Relaxed structures from a DFT study of atomic H adsorbed on Al/Sc-terminated Al3Sc(111)

They can include metastable forms and reference structures, such as a clean host or a free molecule. Learned potentials proposed many of the starting structures, and made any amorphous part.

A slab (Al48HSc16), relaxed in rev-vdW-DF2 with the first 32 atoms held:
65
Lattice="11.5808 0 0 -5.7904 10.0292 0 0 0 22.5" pbc="T T F"
Sc 0 0 6
Al 2.895 0 6
Sc 5.79 0 6
Al 8.686 0 6
Al -1.448 2.507 6
Al 1.448 2.507 6
Al 4.343 2.507 6
Al 7.238 2.507 6
Sc -2.895 5.015 6
Al 0 5.015 6
Sc 2.895 5.015 6
Al 5.79 5.015 6
Al -4.343 7.522 6
Al -1.448 7.522 6
Al 1.448 7.522 6
Al 4.343 7.522 6
Al 1.448 0.836 8.364
Al 4.343 0.836 8.364
Al 7.238 0.836 8.364
Al 10.133 0.836 8.364
Sc 0 3.343 8.364
Al 2.895 3.343 8.364
Sc 5.79 3.343 8.364
Al 8.686 3.343 8.364
Al -1.448 5.85 8.364
Al 1.448 5.85 8.364
Al 4.343 5.85 8.364
Al 7.238 5.85 8.364
Sc -2.895 8.358 8.364
Al 0 8.358 8.364
Sc 2.895 8.358 8.364
Al 5.79 8.358 8.364
Sc 2.892 1.672 10.712
Sc 8.677 1.671 10.715
Al 1.423 4.181 10.74
Sc 0 6.69 10.725
Sc 5.781 6.681 10.717
Al -1.455 9.177 10.738
Al -0.001 1.707 10.79
Al 5.784 1.701 10.77
Al -1.426 4.163 10.774
Al 4.356 4.164 10.767
Al 7.199 4.158 10.771
Al -2.902 6.725 10.782
Al 2.894 6.726 10.775
Al -4.319 9.181 10.784
Al 1.475 9.18 10.769
Al 4.33 9.19 10.781
Sc 0.023 0.013 13.098
Sc 2.879 5.011 13.055
Sc 8.672 5.008 13.056
Sc -0.011 10.02 13.055
Al -1.459 2.527 13.238
Al 4.331 2.507 13.221
Al 1.405 2.575 13.198
Al -4.338 7.513 13.244
Al 1.468 7.543 13.249
Al -2.863 9.951 13.191
Al 2.885 10.004 13.248
Al 7.205 2.508 13.261
Al -0.025 4.994 13.254
Al 5.766 4.977 13.255
Al -1.464 7.512 13.268
Al 4.327 7.526 13.264
H 1.569 0.896 14.073

A slab (Al48HSc16), relaxed in rev-vdW-DF2 with the first 32 atoms held:
65
Lattice="11.5808 0 0 -5.7904 10.0292 0 0 0 22.5" pbc="T T F"
Sc 0 0 6
Al 2.895 0 6
Sc 5.79 0 6
Al 8.686 0 6
Al -1.448 2.507 6
Al 1.448 2.507 6
Al 4.343 2.507 6
Al 7.238 2.507 6
Sc -2.895 5.015 6
Al 0 5.015 6
Sc 2.895 5.015 6
Al 5.79 5.015 6
Al -4.343 7.522 6
Al -1.448 7.522 6
Al 1.448 7.522 6
Al 4.343 7.522 6
Al 1.448 0.836 8.364
Al 4.343 0.836 8.364
Al 7.238 0.836 8.364
Al 10.133 0.836 8.364
Sc 0 3.343 8.364
Al 2.895 3.343 8.364
Sc 5.79 3.343 8.364
Al 8.686 3.343 8.364
Al -1.448 5.85 8.364
Al 1.448 5.85 8.364
Al 4.343 5.85 8.364
Al 7.238 5.85 8.364
Sc -2.895 8.358 8.364
Al 0 8.358 8.364
Sc 2.895 8.358 8.364
Al 5.79 8.358 8.364
Sc 2.901 1.669 10.732
Sc 8.689 1.677 10.724
Al -2.907 6.707 10.747
Sc -0.003 6.698 10.734
Sc 5.788 6.689 10.734
Al -4.337 9.18 10.744
Al 0.004 1.704 10.771
Al 5.794 1.702 10.763
Al -1.424 4.173 10.766
Al 1.419 4.165 10.767
Al 4.364 4.166 10.764
Al 7.202 4.158 10.767
Al 2.891 6.722 10.769
Al -1.496 9.17 10.763
Al 1.466 9.189 10.759
Al 4.301 9.178 10.767
Sc 2.891 5.015 13.052
Sc 8.678 5.012 13.052
Sc -0.039 10.009 13.051
Sc 5.781 10.026 13.053
Al 2.818 0.044 13.216
Al 4.37 2.546 13.225
Al 5.785 4.99 13.249
Al -1.441 7.437 13.237
Al -4.309 7.548 13.221
Al 1.489 7.536 13.227
Al 2.878 10 13.247
Al -1.441 2.517 13.252
Al 1.418 2.526 13.272
Al 7.211 2.512 13.261
Al -0.004 4.97 13.255
Al 4.327 7.53 13.262
H -1.587 9.138 14.046
